Relaxed structures: F-43m NbFeSb(110) on P-3m1 SrMg2Bi2(0001)

4 cells of NbFeSb(110) on 5 of SrMg2Bi2(0001), with [1-10] along [1-100]; the film is strained by +1.4% and −0.6% in the plane and −0.1% along its normal. The learned potential PET-MAD placed the film on the substrate, for up to three pairs of terminations. DFT then relaxed up to 6 Å on each side of the interface, with the rest of the substrate held and the rest of the film rigid, and the same atoms of each slab alone.

The interface (30 Bi, 44 Fe, 30 Mg, 44 Nb, 44 Sb and 15 Sr atoms), relaxed in r2SCAN+rVV10:
207
Lattice="0 8.3066 0 -11.9895 -4.1533 0 0 0 60.48" pbc="T T F"
Mg -9.594 -2.765 7.881
Mg -7.196 1.388 7.881
Mg -2.4 1.388 7.881
Mg -4.798 5.541 7.881
Mg -0.003 5.541 7.881
Bi -7.194 -1.383 8.453
Bi -9.592 2.771 8.453
Bi -4.796 2.771 8.453
Bi 0 2.771 8.453
Bi -2.398 6.924 8.453
Sr -11.986 -4.151 10.582
Sr -9.588 0.002 10.582
Sr -4.792 0.002 10.582
Sr -7.19 4.156 10.582
Sr -2.394 4.156 10.582
Bi -9.592 -2.769 12.611
Bi -7.194 1.384 12.611
Bi -2.398 1.384 12.611
Bi -4.796 5.538 12.611
Bi 0 5.538 12.611
Mg -7.194 -1.384 13.572
Mg -9.592 2.769 13.572
Mg -4.796 2.769 13.572
Mg 0 2.769 13.572
Mg -2.398 6.922 13.572
Mg -9.592 -2.769 15.562
Mg -7.194 1.384 15.562
Mg -2.398 1.384 15.562
Mg -4.796 5.538 15.562
Mg 0 5.538 15.562
Bi -7.194 -1.384 16.523
Bi -9.592 2.769 16.523
Bi -4.796 2.769 16.523
Bi 0 2.769 16.523
Bi -2.398 6.922 16.523
Sr -9.592 0 18.537
Sr -4.796 0 18.537
Sr 0 0 18.537
Sr -7.194 4.153 18.537
Sr -2.398 4.153 18.537
Bi -9.592 -2.769 20.55
Bi -7.194 1.384 20.55
Bi -2.398 1.384 20.55
Bi -4.796 5.538 20.55
Bi 0 5.538 20.55
Mg -7.194 -1.384 21.511
Mg -9.592 2.769 21.511
Mg -4.796 2.769 21.511
Mg 0 2.769 21.511
Mg -2.398 6.922 21.511
Mg -9.592 -2.769 23.501
Mg -7.194 1.384 23.501
Mg -2.398 1.384 23.501
Mg -4.796 5.538 23.501
Mg 0 5.538 23.501
Bi -7.194 -1.384 24.462
Bi -9.592 2.769 24.462
Bi -4.796 2.769 24.462
Bi 0 2.769 24.462
Bi -2.398 6.922 24.462
Sr -9.533 -0.06 26.444
Sr -0.004 0.082 26.444
Sr -2.458 4.039 26.391
Sr -4.767 0.03 26.536
Sr -7.203 4.188 26.566
Bi -0.043 5.515 27.804
Bi -7.585 1.538 28.583
Bi -4.603 5.234 28.651
Bi -2.518 1.402 28.792
Bi -9.353 -2.498 29.036
Mg -6.786 -1.258 29.252
Mg -11.972 -1.232 29.29
Mg -2.14 6.71 29.277
Mg -5.093 2.385 29.703
Mg -10.252 2.478 29.693
Fe -7.881 2.321 31.423
Sb -0.18 0.189 31.495
Fe -1.771 2.353 31.493
Sb -6.346 4.453 31.509
Nb -3.176 4.527 31.487
Sb -0.202 4.514 31.538
Fe -7.836 -1.81 31.628
Nb -9.247 0.19 31.573
Nb -3.164 0.248 31.572
Sb -6.167 0.256 31.552
Nb -9.267 4.43 31.626
Fe -1.809 6.496 31.773
Fe -4.791 4.42 33.54
Nb -6.298 -1.799 33.619
Fe -10.705 0.245 33.625
Sb -9.258 2.318 33.617
Nb -6.258 2.335 33.593
Nb -0.272 2.327 33.568
Sb -3.261 2.377 33.569
Sb -9.28 -1.82 33.691
Fe -4.75 0.3 33.658
Fe -10.734 4.412 33.671
Sb -3.324 6.505 33.695
Nb -0.268 6.507 33.68
Fe -7.747 -1.811 35.725
Nb -9.24 0.27 35.731
Sb -6.248 0.268 35.719
Nb -3.256 0.29 35.719
Sb -0.266 0.281 35.725
Fe -7.746 2.339 35.695
Fe -1.779 2.356 35.694
Nb -9.247 4.403 35.725
Sb -6.243 4.417 35.7
Nb -3.255 4.411 35.718
Sb -0.251 4.403 35.706
Fe -1.766 6.487 35.742
Sb -9.247 -1.81 37.802
Nb -6.253 -1.811 37.802
Fe -10.749 0.266 37.801
Fe -4.754 0.266 37.801
Sb -9.247 2.344 37.802
Nb -6.253 2.342 37.802
Sb -3.252 2.344 37.802
Nb -0.258 2.342 37.802
Fe -10.749 4.419 37.801
Fe -4.754 4.419 37.801
Sb -3.252 6.497 37.802
Nb -0.258 6.495 37.802
Fe -7.752 -1.811 39.89
Nb -9.25 0.266 39.89
Sb -6.25 0.267 39.89
Nb -3.256 0.265 39.89
Sb -0.255 0.267 39.89
Fe -7.752 2.343 39.89
Fe -1.757 2.343 39.89
Nb -9.25 4.419 39.89
Sb -6.25 4.42 39.89
Nb -3.256 4.419 39.89
Sb -0.255 4.42 39.89
Fe -1.757 6.496 39.89
Sb -9.247 -1.81 41.979
Nb -6.253 -1.811 41.979
Fe -10.749 0.266 41.978
Fe -4.754 0.266 41.978
Sb -9.247 2.344 41.979
Nb -6.253 2.342 41.979
Sb -3.252 2.344 41.979
Nb -0.258 2.342 41.979
Fe -10.749 4.419 41.978
Fe -4.754 4.419 41.978
Sb -3.252 6.497 41.979
Nb -0.258 6.495 41.979
Fe -7.752 -1.811 44.067
Nb -9.25 0.266 44.067
Sb -6.25 0.267 44.067
Nb -3.256 0.265 44.067
Sb -0.255 0.267 44.067
Fe -7.752 2.343 44.067
Fe -1.757 2.343 44.067
Nb -9.25 4.419 44.067
Sb -6.25 4.42 44.067
Nb -3.256 4.419 44.067
Sb -0.255 4.42 44.067
Fe -1.757 6.496 44.067
Sb -9.247 -1.81 46.156
Nb -6.253 -1.811 46.156
Fe -10.749 0.266 46.155
Fe -4.754 0.266 46.155
Sb -9.247 2.344 46.156
Nb -6.253 2.342 46.156
Sb -3.252 2.344 46.156
Nb -0.258 2.342 46.156
Fe -10.749 4.419 46.155
Fe -4.754 4.419 46.155
Sb -3.252 6.497 46.156
Nb -0.258 6.495 46.156
Fe -7.739 -1.812 48.205
Nb -9.236 0.267 48.216
Nb -3.242 0.267 48.216
Fe -7.739 2.342 48.205
Fe -1.744 2.342 48.205
Nb -9.236 4.421 48.216
Nb -3.242 4.421 48.216
Fe -1.744 6.495 48.205
Sb -6.235 0.266 48.276
Sb -0.24 0.266 48.276
Sb -6.235 4.42 48.276
Sb -0.24 4.42 48.276
Sb -9.241 -1.809 50.274
Fe -10.689 0.266 50.345
Fe -4.694 0.266 50.345
Sb -9.241 2.344 50.274
Sb -3.247 2.344 50.274
Fe -10.689 4.42 50.345
Fe -4.694 4.42 50.345
Sb -3.247 6.498 50.274
Nb -6.242 -1.81 50.408
Nb -6.242 2.343 50.408
Nb -0.248 2.343 50.408
Nb -0.248 6.496 50.408
Fe -7.744 -1.812 52.235
Fe -7.744 2.341 52.235
Fe -1.749 2.341 52.235
Fe -1.749 6.494 52.235
Nb -9.18 0.268 52.312
Nb -3.185 0.268 52.312
Nb -9.18 4.422 52.312
Nb -3.185 4.422 52.312
Sb -6.159 0.265 52.599
Sb -0.164 0.265 52.599
Sb -6.159 4.419 52.599
Sb -0.164 4.419 52.599

The strained slab of F-43m NbFeSb(110) alone (44 Fe, 44 Nb and 44 Sb atoms), relaxed in r2SCAN+rVV10:
132
Lattice="0 8.3066 0 -11.9895 -4.1533 0 0 0 34.56" pbc="T T F"
Sb -6.191 0.256 6.674
Sb -0.196 0.256 6.674
Sb -6.191 4.409 6.674
Sb -0.196 4.409 6.674
Fe -7.797 -1.82 7.01
Nb -9.259 0.256 6.975
Nb -3.264 0.256 6.975
Fe -7.797 2.333 7.01
Fe -1.802 2.333 7.01
Nb -9.259 4.409 6.975
Nb -3.264 4.409 6.975
Fe -1.802 6.486 7.01
Nb -6.322 -1.82 8.858
Fe -10.733 0.256 8.889
Fe -4.738 0.256 8.889
Nb -6.322 2.333 8.858
Nb -0.328 2.333 8.858
Fe -10.733 4.409 8.889
Fe -4.738 4.409 8.889
Nb -0.328 6.486 8.858
Sb -9.304 -1.821 8.992
Sb -9.304 2.333 8.993
Sb -3.31 2.333 8.992
Sb -3.31 6.486 8.992
Fe -7.781 -1.82 11.036
Nb -9.263 0.256 11.042
Sb -6.265 0.256 10.992
Nb -3.268 0.256 11.043
Sb -0.27 0.256 10.992
Fe -7.781 2.333 11.036
Fe -1.787 2.333 11.036
Nb -9.263 4.41 11.043
Sb -6.265 4.41 10.992
Nb -3.268 4.41 11.043
Sb -0.27 4.41 10.992
Fe -1.787 6.486 11.036
Sb -9.274 -1.819 13.105
Nb -6.28 -1.821 13.104
Fe -10.776 0.256 13.104
Fe -4.782 0.256 13.104
Sb -9.274 2.334 13.105
Nb -6.28 2.332 13.104
Sb -3.28 2.334 13.105
Nb -0.286 2.332 13.104
Fe -10.776 4.41 13.104
Fe -4.782 4.41 13.104
Sb -3.28 6.487 13.105
Nb -0.286 6.486 13.104
Fe -7.779 -1.82 15.193
Nb -9.278 0.256 15.193
Sb -6.277 0.257 15.193
Nb -3.283 0.256 15.193
Sb -0.282 0.257 15.193
Fe -7.779 2.333 15.193
Fe -1.784 2.333 15.193
Nb -9.278 4.409 15.193
Sb -6.277 4.41 15.193
Nb -3.283 4.409 15.193
Sb -0.282 4.41 15.193
Fe -1.784 6.486 15.193
Sb -9.274 -1.819 17.282
Nb -6.28 -1.821 17.281
Fe -10.776 0.256 17.281
Fe -4.782 0.256 17.281
Sb -9.274 2.334 17.282
Nb -6.28 2.332 17.281
Sb -3.28 2.334 17.282
Nb -0.286 2.332 17.281
Fe -10.776 4.41 17.281
Fe -4.782 4.41 17.281
Sb -3.28 6.487 17.282
Nb -0.286 6.486 17.281
Fe -7.779 -1.82 19.37
Nb -9.278 0.256 19.37
Sb -6.277 0.257 19.37
Nb -3.283 0.256 19.37
Sb -0.282 0.257 19.37
Fe -7.779 2.333 19.37
Fe -1.784 2.333 19.37
Nb -9.278 4.409 19.37
Sb -6.277 4.41 19.37
Nb -3.283 4.409 19.37
Sb -0.282 4.41 19.37
Fe -1.784 6.486 19.37
Sb -9.274 -1.819 21.459
Nb -6.28 -1.821 21.459
Fe -10.776 0.256 21.458
Fe -4.782 0.256 21.458
Sb -9.274 2.334 21.459
Nb -6.28 2.332 21.459
Sb -3.28 2.334 21.459
Nb -0.286 2.332 21.459
Fe -10.776 4.41 21.458
Fe -4.782 4.41 21.458
Sb -3.28 6.487 21.459
Nb -0.286 6.486 21.459
Fe -7.767 -1.821 23.508
Nb -9.264 0.258 23.519
Nb -3.269 0.258 23.519
Fe -7.767 2.332 23.508
Fe -1.772 2.332 23.508
Nb -9.264 4.411 23.519
Nb -3.269 4.411 23.519
Fe -1.772 6.485 23.508
Sb -6.262 0.256 23.578
Sb -0.267 0.257 23.578
Sb -6.262 4.41 23.578
Sb -0.267 4.41 23.578
Sb -9.269 -1.819 25.577
Fe -10.716 0.256 25.648
Fe -4.721 0.257 25.648
Sb -9.269 2.335 25.577
Sb -3.274 2.335 25.577
Fe -10.716 4.41 25.648
Fe -4.721 4.41 25.648
Sb -3.274 6.488 25.577
Nb -6.27 -1.82 25.71
Nb -6.27 2.334 25.71
Nb -0.275 2.333 25.71
Nb -0.275 6.487 25.71
Fe -7.771 -1.822 27.537
Fe -7.771 2.332 27.537
Fe -1.776 2.332 27.537
Fe -1.776 6.485 27.537
Nb -9.207 0.259 27.615
Nb -3.213 0.259 27.615
Nb -9.207 4.412 27.615
Nb -3.213 4.412 27.615
Sb -6.186 0.256 27.901
Sb -0.191 0.256 27.901
Sb -6.186 4.409 27.901
Sb -0.191 4.409 27.901
